Relaxed surfaces of NiTi2O5 (Cmcm)

Miller indices refer to the conventional cell with roughly a = 3.7 Å, b = 9.7 Å, c = 10.0 Å. A slab's termination, or an adsorbate's site, needn't be the most stable one. Unless it was free, the lattice is the bulk crystal's, which may come from another functional.

A (100) slab (12 Ni, 60 O and 24 Ti atoms), relaxed in r2SCAN+U:
96
Lattice="9.6128 0 0 0 9.9641 0 0 0 24.1712" pbc="T T F"
O 0.441 1.085 7.193
O 7.6 2.491 7.213
O 0.441 3.897 7.193
O 9.172 6.067 7.192
O 2.013 7.473 7.213
O 9.172 8.879 7.192
O 2.869 0.562 7.376
Ni 1.758 2.491 7.417
O 2.869 4.42 7.376
O 6.743 5.544 7.376
Ni 7.855 7.473 7.417
O 6.743 9.402 7.376
Ti 8.253 0.695 7.484
Ti 8.253 4.287 7.484
Ti 1.36 5.677 7.484
Ti 1.36 9.269 7.484
Ti 3.502 0.664 9.119
Ti 3.502 4.318 9.119
Ti 6.11 5.646 9.119
Ti 6.11 9.3 9.119
O 5.27 1.125 9.156
O 2.636 2.491 9.215
Ni 6.679 2.491 9.24
O 5.27 3.857 9.156
O 4.342 6.107 9.155
Ni 2.934 7.473 9.239
O 6.977 7.473 9.214
O 4.342 8.839 9.155
O 7.924 0.707 9.284
O 7.924 4.275 9.284
O 1.689 5.689 9.284
O 1.689 9.257 9.284
O 3.014 0.6 11.091
Ni 1.867 2.491 11.107
O 3.014 4.382 11.091
O 6.598 5.582 11.091
Ni 7.745 7.473 11.107
O 6.598 9.364 11.091
Ti 8.316 0.682 11.239
O 0.456 1.121 11.201
O 7.446 2.491 11.167
O 0.456 3.861 11.201
Ti 8.316 4.3 11.239
Ti 1.297 5.664 11.239
O 9.157 6.104 11.201
O 2.167 7.473 11.167
O 9.157 8.843 11.201
Ti 1.297 9.282 11.239
Ti 3.51 0.682 12.932
Ti 3.51 4.3 12.932
Ti 6.103 5.664 12.932
Ti 6.103 9.282 12.932
O 5.262 1.121 12.97
O 2.639 2.491 13.004
O 5.262 3.861 12.97
O 4.351 6.104 12.97
O 6.973 7.473 13.004
O 4.351 8.843 12.97
O 7.821 0.6 13.08
Ni 6.674 2.491 13.064
O 7.821 4.382 13.08
O 1.792 5.582 13.08
Ni 2.939 7.473 13.065
O 1.792 9.364 13.08
O 3.117 0.707 14.888
Ni 1.872 2.491 14.931
O 3.117 4.275 14.888
O 6.495 5.689 14.888
Ni 7.74 7.473 14.933
O 6.495 9.257 14.888
O 0.464 1.125 15.015
O 7.442 2.491 14.956
O 0.464 3.857 15.015
O 9.149 6.107 15.016
O 2.171 7.473 14.957
O 9.149 8.839 15.016
Ti 8.309 0.664 15.052
Ti 8.309 4.318 15.052
Ti 1.304 5.646 15.052
Ti 1.304 9.3 15.052
Ti 3.446 0.695 16.687
Ti 3.446 4.287 16.687
Ti 6.166 5.677 16.687
Ti 6.166 9.269 16.687
O 7.676 0.562 16.796
Ni 6.564 2.491 16.754
O 7.676 4.42 16.796
O 1.937 5.544 16.796
Ni 3.049 7.473 16.754
O 1.937 9.402 16.796
O 5.247 1.085 16.979
O 2.793 2.491 16.958
O 5.247 3.897 16.979
O 4.365 6.067 16.98
O 6.819 7.473 16.958
O 4.365 8.879 16.98

A (001) slab (4 Ni, 20 O and 8 Ti atoms), relaxed in r2SCAN+U with the first 16 atoms held:
32
Lattice="3.7885 0 0 1.8942 4.8064 0 0 0 33.2608" pbc="T T F"
O 1.894 4.357 12.332
Ti 3.788 1.301 12.781
O 1.894 1.775 12.834
O 3.788 3.031 14.077
Ti 1.894 3.505 14.131
O 3.788 0.45 14.579
Ni 3.788 1.865 15.947
O 1.894 2.651 15.947
O 3.788 0.45 17.314
O 3.788 3.031 17.816
Ti 1.894 3.505 17.763
Ti 3.788 1.301 19.113
O 1.894 1.775 19.059
O 1.894 4.357 19.561
O 3.788 2.155 20.929
Ni 1.894 2.941 20.929
O 3.788 0.421 7.369
O 3.788 3.06 7.893
Ti 1.894 3.592 8.022
Ti 3.788 1.379 9.037
O 1.894 1.758 9.114
O 1.894 4.38 9.656
O 3.788 2.155 10.957
Ni 1.894 2.914 11.007
O 1.894 4.366 22.288
Ti 3.788 1.289 22.721
O 1.894 1.764 22.793
O 3.788 3.064 23.977
Ti 1.894 3.5 24.129
O 3.788 0.449 24.599
Ni 3.788 2.03 25.706
O 1.894 2.531 25.774
